Relaxed structures from a DFT study of Se on Sb's site at the coherent twin boundary on (111) in GaSb (F-43m)

They can include metastable forms and reference structures, such as a clean host or a free molecule. Learned potentials proposed many of the starting structures, and made any amorphous part.

A guest at one site (Ga120Sb119Se, charge +1), relaxed in r2SCAN:
240
Lattice="13.009 -7.5107 0 0 15.0215 0 0 0 35.4334" pbc="T T T"
Sb 6.507 -3.758 2.635
Sb -0.001 -0.001 2.643
Sb 4.338 -0.001 2.643
Sb 8.676 -0.001 2.635
Sb 2.168 3.757 2.643
Sb 10.838 3.753 2.635
Sb 0 7.514 2.635
Sb 4.337 7.514 2.635
Sb 8.669 7.51 2.635
Sb 10.851 -3.761 2.655
Sb 6.495 3.75 2.655
Sb 2.168 11.277 2.655
Ga 8.675 -5.01 3.519
Ga 6.51 -1.254 3.511
Ga 10.845 -1.251 3.519
Ga 2.169 -1.234 3.538
Ga 0.016 2.495 3.538
Ga 4.322 2.495 3.538
Ga 8.672 2.501 3.519
Ga 2.169 6.265 3.511
Ga 6.502 6.26 3.519
Ga 10.837 6.256 3.511
Ga -0.001 10.017 3.519
Ga 4.339 10.017 3.519
Sb 13.004 -5.004 6.214
Sb 6.512 -1.256 6.165
Sb 10.84 -1.249 6.175
Sb 4.342 2.507 6.214
Sb 8.676 2.503 6.175
Sb 13.007 2.501 6.175
Sb 2.168 6.267 6.165
Sb 6.506 6.262 6.175
Sb 10.834 6.255 6.165
Sb 4.339 10.011 6.175
Sb 8.669 10.014 6.175
Sb 2.168 13.764 6.214
Ga 4.353 -2.508 7.057
Ga 8.678 -2.506 7.063
Ga 6.518 1.24 7.058
Ga 2.169 1.252 7.09
Ga 10.842 1.252 7.068
Ga 0.004 5.024 7.058
Ga 4.333 5.024 7.058
Ga 8.669 5.005 7.062
Ga 12.994 5.003 7.058
Ga 2.169 8.767 7.063
Ga 6.505 8.763 7.068
Ga 10.829 8.751 7.058
Sb 4.345 -2.474 9.727
Sb 8.68 -2.509 9.735
Sb 6.482 1.229 9.727
Se 2.167 1.251 9.748
Sb 10.84 1.251 9.739
Sb 0.03 4.999 9.727
Sb 4.306 4.999 9.727
Sb 8.665 5.002 9.735
Sb 13 5.037 9.727
Sb 10.863 8.74 9.727
Sb 2.168 8.772 9.735
Sb 6.504 8.762 9.739
Ga 8.688 -5.011 10.635
Ga 6.519 -1.261 10.645
Ga 10.85 -1.265 10.635
Ga 2.168 -1.234 10.623
Ga 0.016 2.494 10.623
Ga 4.318 2.493 10.623
Ga 8.655 2.501 10.635
Ga 6.494 6.245 10.635
Ga 10.825 6.25 10.645
Ga 2.167 6.275 10.645
Ga 0.005 10.029 10.635
Ga 4.329 10.029 10.635
Sb 6.51 -1.255 13.289
Sb 10.846 -1.251 13.281
Sb 2.169 -1.22 13.275
Sb 0.027 2.488 13.275
Sb 4.31 2.488 13.275
Sb 8.671 2.499 13.281
Sb 13.006 2.508 13.281
Sb 2.168 6.265 13.289
Sb 6.499 6.259 13.281
Sb 10.836 6.256 13.289
Sb 4.34 10.019 13.281
Sb 8.675 10.009 13.281
Ga 10.847 -3.759 14.146
Ga 6.498 3.751 14.146
Ga 2.168 11.273 14.146
Ga 6.508 -3.758 14.173
Ga 4.346 -0.006 14.18
Ga 8.676 -0.003 14.173
Ga 2.168 3.766 14.18
Ga 10.837 3.753 14.173
Ga 0 7.515 14.173
Ga 4.336 7.515 14.173
Ga 8.669 7.508 14.173
Ga 12.999 7.505 14.18
Sb 6.507 -3.757 16.822
Sb 10.851 -3.761 16.805
Sb 0 0 16.828
Sb 4.337 0 16.828
Sb 8.676 -0.002 16.822
Sb 6.494 3.749 16.805
Sb 2.168 3.756 16.828
Sb 10.838 3.753 16.822
Sb 0 7.514 16.822
Sb 4.337 7.514 16.822
Sb 8.67 7.509 16.822
Sb 2.168 11.277 16.805
Ga 8.68 -2.509 17.698
Ga 13.007 -2.502 17.706
Ga 2.168 1.251 17.711
Ga 6.506 1.251 17.706
Ga 10.84 1.251 17.71
Ga 4.337 5.009 17.706
Ga 8.664 5.002 17.698
Ga 13.007 5.005 17.706
Ga 2.168 8.771 17.698
Ga 6.504 8.762 17.71
Ga 10.838 8.762 17.706
Ga 4.337 12.515 17.706
Sb 10.84 -6.259 20.358
Sb 4.336 -2.505 20.358
Sb 8.677 -2.506 20.353
Sb 2.168 1.251 20.362
Sb 6.505 1.252 20.358
Sb 10.841 1.251 20.361
Sb -0.001 5.007 20.358
Sb 4.337 5.007 20.358
Sb 8.668 5.004 20.353
Sb 2.168 8.767 20.353
Sb 6.504 8.762 20.361
Sb 0 12.517 20.358
Ga 8.672 -5.008 21.244
Ga 6.507 -1.254 21.237
Ga 10.84 -1.253 21.244
Ga -0.001 2.503 21.244
Ga 4.336 2.503 21.244
Ga 8.672 2.503 21.244
Ga 2.168 6.261 21.237
Ga 6.504 6.258 21.244
Ga 10.837 6.257 21.237
Ga 0 10.014 21.244
Ga 4.336 10.014 21.244
Ga 2.168 13.768 21.244
Sb 8.673 -5.007 23.895
Sb 2.168 -1.252 23.895
Sb 6.506 -1.253 23.891
Sb 10.841 -1.252 23.895
Sb 0 2.503 23.895
Sb 4.336 2.503 23.895
Sb 8.672 2.503 23.895
Sb 2.168 6.26 23.891
Sb 6.504 6.258 23.895
Sb 10.84 6.258 23.891
Sb 0 10.014 23.895
Sb 4.336 10.014 23.895
Ga 6.504 -3.756 24.783
Ga 10.84 -3.756 24.783
Ga 4.337 -0.002 24.782
Ga 8.672 -0.001 24.783
Ga 2.167 3.756 24.782
Ga 6.504 3.755 24.783
Ga 10.84 3.755 24.783
Ga 0 7.51 24.783
Ga 4.335 7.51 24.783
Ga 8.672 7.51 24.783
Ga 13.007 7.509 24.782
Ga 2.167 11.265 24.783
Sb 6.505 -3.755 27.455
Sb 10.842 -3.755 27.455
Sb -0.001 -0.001 27.455
Sb 4.338 -0.001 27.455
Sb 8.673 0 27.455
Sb 2.169 3.757 27.455
Sb 6.505 3.755 27.455
Sb 10.841 3.756 27.455
Sb 0.001 7.511 27.455
Sb 4.337 7.511 27.455
Sb 8.673 7.51 27.455
Sb 2.169 11.266 27.455
Ga 8.674 -5.007 28.341
Ga 2.169 -1.251 28.34
Ga 6.507 -1.252 28.344
Ga 10.842 -1.252 28.341
Ga 0.001 2.504 28.34
Ga 4.337 2.504 28.34
Ga 8.673 2.504 28.341
Ga 2.169 6.26 28.344
Ga 6.505 6.259 28.341
Ga 10.841 6.259 28.344
Ga 0.001 10.015 28.341
Ga 4.337 10.015 28.341
Sb 8.674 -5.008 30.994
Sb 2.168 -1.252 30.994
Sb 6.506 -1.253 30.998
Sb 10.842 -1.252 30.994
Sb 0 2.503 30.994
Sb 4.336 2.503 30.994
Sb 8.672 2.503 30.994
Sb 2.168 6.261 30.998
Sb 6.504 6.258 30.994
Sb 10.839 6.258 30.998
Sb 0 10.015 30.994
Sb 4.336 10.015 30.994
Ga 10.842 -6.259 31.877
Ga 4.336 -2.503 31.877
Ga 8.676 -2.505 31.879
Ga 2.169 1.252 31.874
Ga 6.504 1.252 31.877
Ga 10.841 1.252 31.873
Ga 0.001 5.007 31.877
Ga 4.337 5.007 31.877
Ga 8.67 5.005 31.879
Ga 2.169 8.766 31.879
Ga 6.505 8.763 31.873
Ga 0.001 12.519 31.877
Sb 10.841 -6.26 34.535
Sb 4.337 -2.503 34.535
Sb 8.678 -2.507 34.538
Sb 2.168 1.252 34.531
Sb 6.504 1.251 34.535
Sb 10.841 1.252 34.529
Sb 0.001 5.007 34.535
Sb 4.335 5.007 34.535
Sb 8.667 5.004 34.538
Sb 2.168 8.769 34.538
Sb 6.505 8.762 34.529
Sb 0 12.519 34.535
Ga 6.507 -3.756 35.411
Ga 10.848 -3.759 35.425
Ga 0.002 0.001 35.415
Ga 4.335 0.001 35.415
Ga 8.675 -0.001 35.411
Ga 2.169 3.754 35.415
Ga 6.498 3.752 35.425
Ga 10.84 3.755 35.411
Ga 0.001 7.513 35.411
Ga 4.337 7.513 35.411
Ga 8.672 7.51 35.411
Ga 2.169 11.274 35.425

A guest at one site (Ga120Sb119Se, charge +1), relaxed in r2SCAN:
240
Lattice="13.009 -7.5107 0 0 15.0215 0 0 0 35.4334" pbc="T T T"
Sb 10.836 -3.754 2.637
Sb 8.676 -0.002 2.633
Sb 13.006 0.004 2.637
Sb 10.846 3.756 2.637
Sb 4.336 7.515 2.633
Sb 8.676 7.515 2.637
Sb 13.006 7.509 2.633
Sb 2.167 11.262 2.637
Sb 6.507 11.262 2.637
Sb 4.337 -0.003 2.671
Sb 2.166 3.757 2.671
Sb 6.508 3.757 2.671
Ga 8.674 -5.007 3.529
Ga 12.999 -5.012 3.515
Ga 6.516 -1.258 3.514
Ga 10.843 -1.252 3.52
Ga 4.337 2.504 3.55
Ga 8.685 2.499 3.514
Ga 2.168 6.272 3.514
Ga 6.506 6.272 3.514
Ga 10.84 6.259 3.52
Ga 0.001 10.015 3.529
Ga 4.337 10.017 3.52
Ga 2.159 13.763 3.514
Sb 8.673 -5.007 6.182
Sb 2.196 -1.243 6.165
Sb 6.477 -1.243 6.165
Sb 10.832 -1.247 6.172
Sb 0.022 2.523 6.165
Se 4.336 2.504 6.182
Sb 8.651 2.524 6.165
Sb 2.162 6.231 6.165
Sb 6.511 6.23 6.165
Sb 10.849 6.264 6.171
Sb 0 10.015 6.182
Sb 4.336 10.005 6.172
Ga 10.859 -6.258 7.078
Ga 8.665 -2.489 7.078
Ga 12.995 -2.494 7.078
Ga 2.188 1.263 7.065
Ga 6.487 1.262 7.064
Ga 10.824 1.253 7.077
Ga 4.337 4.987 7.065
Ga 8.688 5.016 7.079
Ga 2.177 8.748 7.077
Ga 6.497 8.747 7.077
Ga 0.01 12.534 7.078
Ga 4.337 12.501 7.078
Sb 10.844 -6.258 9.743
Sb 8.669 -2.502 9.743
Sb 13.001 -2.499 9.742
Sb 2.189 1.264 9.735
Sb 6.482 1.264 9.735
Sb 10.837 1.253 9.743
Sb 4.336 4.981 9.735
Sb 8.679 5.011 9.742
Sb 2.168 8.759 9.743
Sb 6.503 8.759 9.743
Sb 0.002 12.52 9.743
Sb 4.336 12.509 9.742
Ga 8.671 -5.008 10.632
Ga 2.172 -1.253 10.623
Ga 6.498 -1.253 10.623
Ga 10.833 -1.249 10.637
Ga 0.001 2.508 10.623
Ga 8.67 2.508 10.623
Ga 2.164 6.255 10.623
Ga 6.506 6.254 10.623
Ga 10.846 6.262 10.637
Ga -0.001 10.014 10.632
Ga 4.335 10.007 10.637
Ga 4.335 2.503 10.668
Sb 8.673 -5.007 13.28
Sb 10.841 -1.252 13.283
Sb 2.168 -1.246 13.274
Sb 6.504 -1.246 13.275
Sb 0.005 2.501 13.275
Sb 4.336 2.504 13.306
Sb 8.668 2.501 13.275
Sb 2.173 6.256 13.275
Sb 6.5 6.256 13.275
Sb 10.841 6.259 13.283
Sb 0 10.015 13.28
Sb 4.336 10.015 13.283
Ga 6.505 -3.752 14.162
Ga 10.843 -3.758 14.162
Ga 0 0 14.167
Ga 4.336 -0.006 14.172
Ga 8.672 0 14.167
Ga 2.163 3.758 14.172
Ga 6.509 3.758 14.172
Ga 10.838 3.753 14.162
Ga 0.003 7.509 14.162
Ga 4.336 7.51 14.167
Ga 8.669 7.509 14.162
Ga 2.167 11.269 14.162
Sb 6.505 -3.753 16.815
Sb 10.843 -3.756 16.815
Sb 0 0 16.819
Sb 4.336 -0.001 16.823
Sb 8.672 0 16.819
Sb 2.167 3.756 16.823
Sb 6.506 3.756 16.823
Sb 10.839 3.754 16.815
Sb 0.002 7.51 16.815
Sb 4.336 7.511 16.819
Sb 8.671 7.51 16.815
Sb 2.168 11.268 16.815
Ga 8.673 -2.505 17.701
Ga 13.007 -2.503 17.705
Ga 2.167 1.251 17.705
Ga 6.504 1.251 17.705
Ga 10.842 1.251 17.701
Ga 4.336 5.007 17.705
Ga 8.673 5.008 17.705
Ga 13.007 5.006 17.701
Ga 2.168 8.764 17.701
Ga 6.504 8.764 17.701
Ga 10.839 8.762 17.701
Ga 4.336 12.516 17.705
Sb 10.84 -6.259 20.355
Sb 4.336 -2.504 20.359
Sb 8.673 -2.504 20.355
Sb 2.168 1.252 20.358
Sb 6.505 1.252 20.358
Sb 10.841 1.251 20.355
Sb -0.001 5.007 20.359
Sb 4.336 5.007 20.358
Sb 8.673 5.007 20.359
Sb 2.168 8.763 20.355
Sb 6.505 8.763 20.355
Sb -0.001 12.517 20.355
Ga 8.672 -5.007 21.24
Ga 13.008 -5.008 21.24
Ga 6.505 -1.253 21.24
Ga 10.839 -1.252 21.241
Ga 4.336 2.503 21.241
Ga 8.673 2.503 21.24
Ga 2.168 6.26 21.24
Ga 6.504 6.26 21.24
Ga 10.841 6.259 21.241
Ga -0.001 10.014 21.24
Ga 4.336 10.013 21.241
Ga 2.167 13.769 21.24
Sb 8.673 -5.007 23.894
Sb 2.167 -1.252 23.894
Sb 6.505 -1.252 23.894
Sb 10.841 -1.252 23.894
Sb 0 2.503 23.894
Sb 4.336 2.504 23.894
Sb 8.673 2.503 23.894
Sb 2.169 6.26 23.894
Sb 6.504 6.26 23.894
Sb 10.841 6.259 23.894
Sb 0 10.014 23.894
Sb 4.336 10.014 23.894
Ga 6.504 -3.756 24.781
Ga 10.84 -3.756 24.781
Ga -0.001 -0.001 24.784
Ga 4.336 -0.001 24.78
Ga 8.673 -0.001 24.784
Ga 2.167 3.755 24.78
Ga 6.504 3.755 24.78
Ga 10.84 3.755 24.781
Ga -0.001 7.51 24.781
Ga 4.336 7.511 24.784
Ga 8.672 7.51 24.781
Ga 2.168 11.266 24.781
Sb 6.505 -3.754 27.455
Sb 10.842 -3.755 27.454
Sb -0.001 -0.001 27.458
Sb 4.337 0 27.454
Sb 8.675 -0.001 27.458
Sb 2.169 3.756 27.454
Sb 6.505 3.756 27.454
Sb 10.841 3.755 27.455
Sb 0.001 7.511 27.455
Sb 4.337 7.513 27.458
Sb 8.673 7.511 27.455
Sb 2.169 11.267 27.454
Ga 8.674 -5.006 28.339
Ga 2.17 -1.251 28.341
Ga 6.505 -1.251 28.341
Ga 10.845 -1.253 28.344
Ga 0.002 2.505 28.341
Ga 4.338 2.504 28.337
Ga 8.674 2.505 28.341
Ga 2.17 6.259 28.341
Ga 6.506 6.259 28.341
Ga 10.839 6.258 28.344
Ga 0.001 10.015 28.339
Ga 4.338 10.019 28.344
Sb 8.673 -5.007 30.992
Sb 2.168 -1.251 30.996
Sb 6.505 -1.251 30.996
Sb 10.846 -1.255 31
Sb 0 2.503 30.996
Sb 4.336 2.504 30.992
Sb 8.673 2.503 30.996
Sb 2.169 6.259 30.996
Sb 6.504 6.259 30.996
Sb 10.835 6.256 31
Sb 0 10.014 30.992
Sb 4.336 10.021 31
Ga 10.84 -6.259 31.873
Ga 4.337 -2.496 31.886
Ga 8.675 -2.503 31.873
Ga 2.17 1.253 31.873
Ga 6.504 1.253 31.873
Ga 10.843 1.251 31.873
Ga 0.007 5.004 31.886
Ga 4.337 5.006 31.873
Ga 8.667 5.004 31.886
Ga 2.169 8.764 31.873
Ga 6.505 8.764 31.873
Ga -0.001 12.518 31.873
Sb 4.337 -2.493 34.549
Sb 8.675 -2.504 34.53
Sb 2.167 1.251 34.534
Sb 6.506 1.251 34.534
Sb 10.843 1.251 34.53
Sb 0.01 5.002 34.549
Sb 4.336 5.009 34.534
Sb 8.664 5.002 34.549
Sb 13.007 5.006 34.53
Sb 2.169 8.765 34.53
Sb 6.505 8.765 34.53
Sb 10.839 8.761 34.53
Ga 6.507 -3.753 35.413
Ga 10.842 -3.757 35.413
Ga 4.337 0.019 35.428
Ga 8.676 -0.001 35.409
Ga 2.185 3.747 35.428
Ga 6.489 3.746 35.428
Ga 10.841 3.753 35.413
Ga 0.003 7.512 35.413
Ga 4.337 7.515 35.409
Ga 8.671 7.512 35.413
Ga 13.007 7.51 35.409
Ga 2.167 11.268 35.413

A guest at one site (Ga120Sb119Se, charge +1), relaxed in r2SCAN:
240
Lattice="13.009 -7.5107 0 0 15.0215 0 0 0 35.4334" pbc="T T T"
Sb 6.505 -3.752 2.642
Sb 10.844 -3.757 2.642
Sb 0 0 2.639
Sb 4.337 -0.002 2.639
Sb 8.674 0 2.639
Sb 2.167 3.756 2.639
Sb 6.506 3.756 2.639
Sb 10.838 3.753 2.642
Sb 0.004 7.509 2.642
Sb 4.337 7.511 2.639
Sb 8.67 7.509 2.642
Sb 2.168 11.27 2.642
Ga 8.674 -5.007 3.518
Ga 10.843 -1.252 3.518
Ga 2.168 -1.247 3.526
Ga 6.506 -1.247 3.526
Ga 0.004 2.501 3.526
Ga 4.337 2.504 3.51
Ga 8.67 2.501 3.526
Ga 2.173 6.258 3.526
Ga 6.501 6.258 3.526
Ga 10.841 6.259 3.518
Ga 0.001 10.015 3.518
Ga 4.337 10.016 3.518
Sb 8.673 -5.007 6.174
Sb 10.84 -1.252 6.174
Sb 2.169 -1.246 6.186
Sb 6.504 -1.246 6.186
Sb 0.005 2.501 6.186
Sb 4.336 2.503 6.17
Sb 8.668 2.501 6.186
Sb 2.173 6.256 6.186
Sb 6.5 6.256 6.186
Sb 10.841 6.259 6.174
Sb 0 10.014 6.174
Sb 4.336 10.014 6.174
Ga 10.841 -6.259 7.06
Ga 4.337 -2.505 7.059
Ga 8.674 -2.504 7.06
Ga 2.182 1.259 7.077
Ga 6.492 1.259 7.077
Ga 10.842 1.252 7.06
Ga -0.001 5.008 7.059
Ga 4.337 4.992 7.077
Ga 8.675 5.008 7.059
Ga 2.169 8.763 7.06
Ga 6.505 8.763 7.06
Ga 0 12.518 7.059
Sb 8.676 -2.507 9.735
Sb 13.005 -2.502 9.734
Sb 10.845 1.249 9.735
Sb 8.676 5.009 9.734
Sb 13.004 5.004 9.735
Sb 2.168 8.767 9.735
Sb 6.504 8.767 9.735
Sb 10.836 8.76 9.735
Sb 4.336 12.513 9.734
Sb 2.165 1.249 9.771
Sb 6.507 1.249 9.771
Sb 4.336 5.01 9.771
Ga 12.996 -5.003 10.618
Ga 6.505 -1.266 10.618
Ga 10.838 -1.252 10.626
Ga 8.684 2.508 10.618
Ga 2.156 6.266 10.618
Ga 6.514 6.266 10.618
Ga 10.841 6.259 10.626
Ga -0.001 10.013 10.627
Ga 4.335 10.011 10.626
Ga 8.672 10.013 10.627
Ga 2.166 13.755 10.618
Ga 4.335 2.503 10.653
Sb 8.673 -5.008 13.278
Sb 10.848 -1.256 13.277
Sb 2.162 -1.225 13.266
Sb 6.511 -1.226 13.267
Sb 0.02 2.484 13.267
Se 4.337 2.503 13.278
Sb 8.653 2.484 13.267
Sb 2.195 6.251 13.267
Sb 6.478 6.251 13.267
Sb 10.834 6.254 13.276
Sb 0 10.014 13.278
Sb 4.337 10.022 13.277
Ga 10.855 -3.758 14.172
Ga 6.499 -3.743 14.172
Ga 4.336 0.018 14.159
Ga 8.685 -0.008 14.177
Ga 2.184 3.746 14.159
Ga 6.488 3.745 14.159
Ga 10.825 3.753 14.173
Ga 0.008 7.499 14.172
Ga 4.336 7.525 14.177
Ga 8.663 7.498 14.172
Ga 12.996 7.503 14.177
Ga 2.173 11.279 14.172
Sb 6.508 -3.752 16.82
Sb 10.843 -3.761 16.82
Sb 4.337 0.032 16.813
Sb 8.678 -0.003 16.825
Sb 2.197 3.739 16.813
Sb 6.477 3.739 16.813
Sb 10.839 3.75 16.82
Sb 0.005 7.511 16.82
Sb 4.337 7.516 16.825
Sb 8.668 7.511 16.82
Sb 13.004 7.507 16.825
Sb 2.165 11.269 16.82
Ga 4.336 -2.497 17.685
Ga 8.676 -2.506 17.712
Ga 2.158 1.245 17.719
Ga 6.515 1.245 17.719
Ga 10.843 1.249 17.712
Ga 0.006 5.002 17.685
Ga 4.336 5.018 17.719
Ga 8.666 5.003 17.685
Ga 13.005 5.005 17.712
Ga 2.169 8.765 17.712
Ga 6.504 8.765 17.712
Ga 10.838 8.759 17.712
Sb 4.337 -2.492 20.344
Sb 0.011 5.001 20.344
Sb 8.663 5.001 20.344
Sb 8.676 -2.505 20.361
Sb 10.843 1.25 20.362
Sb 2.168 1.251 20.367
Sb 6.505 1.251 20.367
Sb 4.337 5.007 20.367
Sb 13.007 5.005 20.362
Sb 2.169 8.765 20.362
Sb 6.505 8.765 20.362
Sb 10.839 8.76 20.362
Ga 8.672 -5.008 21.248
Ga 13.006 -5.008 21.245
Ga 6.505 -1.255 21.245
Ga 10.849 -1.257 21.237
Ga 4.336 2.503 21.249
Ga 8.675 2.503 21.245
Ga 2.167 6.26 21.245
Ga 6.505 6.26 21.245
Ga 10.833 6.253 21.237
Ga 0 10.013 21.248
Ga 4.336 10.023 21.237
Ga 2.167 13.767 21.245
Sb 8.673 -5.008 23.898
Sb 2.169 -1.253 23.895
Sb 6.505 -1.253 23.895
Sb 10.846 -1.255 23.89
Sb 0 2.504 23.895
Sb 4.337 2.503 23.899
Sb 8.673 2.504 23.895
Sb 2.168 6.258 23.895
Sb 6.506 6.258 23.895
Sb 10.837 6.256 23.89
Sb 0 10.014 23.898
Sb 4.337 10.019 23.89
Ga 6.504 -3.756 24.785
Ga 10.841 -3.756 24.785
Ga 4.336 -0.001 24.786
Ga 8.675 -0.002 24.779
Ga 2.168 3.755 24.786
Ga 6.505 3.755 24.786
Ga 10.841 3.755 24.785
Ga 0 7.51 24.785
Ga 4.336 7.513 24.779
Ga 8.672 7.51 24.785
Ga 13.006 7.508 24.779
Ga 2.168 11.265 24.785
Sb 6.505 -3.755 27.456
Sb 10.842 -3.755 27.456
Sb 0 -0.001 27.451
Sb 4.337 0 27.456
Sb 8.675 -0.001 27.451
Sb 2.169 3.756 27.456
Sb 6.506 3.756 27.456
Sb 10.842 3.756 27.456
Sb 0.001 7.511 27.456
Sb 4.337 7.512 27.451
Sb 8.674 7.511 27.456
Sb 2.169 11.266 27.456
Ga 8.674 -5.007 28.343
Ga 2.169 -1.251 28.342
Ga 6.507 -1.251 28.342
Ga 10.842 -1.251 28.343
Ga 0.001 2.503 28.342
Ga 4.338 2.504 28.342
Ga 8.675 2.503 28.342
Ga 2.171 6.26 28.342
Ga 6.505 6.26 28.342
Ga 10.843 6.26 28.343
Ga 0.002 10.015 28.343
Ga 4.338 10.015 28.343
Sb 8.673 -5.007 30.995
Sb 2.167 -1.252 30.994
Sb 6.506 -1.252 30.994
Sb 10.841 -1.252 30.995
Sb 0 2.502 30.994
Sb 4.337 2.503 30.994
Sb 8.673 2.502 30.994
Sb 2.169 6.26 30.994
Sb 6.504 6.26 30.994
Sb 10.841 6.259 30.995
Sb 0 10.014 30.995
Sb 4.337 10.014 30.995
Ga 10.841 -6.259 31.878
Ga 4.337 -2.503 31.875
Ga 8.674 -2.504 31.878
Ga 2.169 1.252 31.877
Ga 6.505 1.252 31.877
Ga 10.842 1.252 31.878
Ga 0.001 5.007 31.875
Ga 4.337 5.007 31.877
Ga 8.673 5.007 31.875
Ga 2.169 8.763 31.878
Ga 6.505 8.763 31.878
Ga 0 12.518 31.878
Sb 10.84 -6.26 34.535
Sb 4.337 -2.504 34.532
Sb 8.674 -2.504 34.535
Sb 2.169 1.252 34.533
Sb 6.505 1.252 34.533
Sb 10.842 1.251 34.535
Sb 0 5.007 34.532
Sb 4.337 5.007 34.533
Sb 8.673 5.007 34.532
Sb 2.169 8.764 34.535
Sb 6.505 8.764 34.535
Sb -0.001 12.517 34.535
Ga 6.505 -3.753 35.417
Ga 10.844 -3.756 35.417
Ga 0.001 0 35.415
Ga 4.337 0 35.414
Ga 8.674 0 35.415
Ga 2.169 3.756 35.414
Ga 6.506 3.756 35.414
Ga 10.84 3.754 35.417
Ga 0.003 7.51 35.417
Ga 4.337 7.511 35.415
Ga 8.672 7.51 35.417
Ga 2.169 11.269 35.417
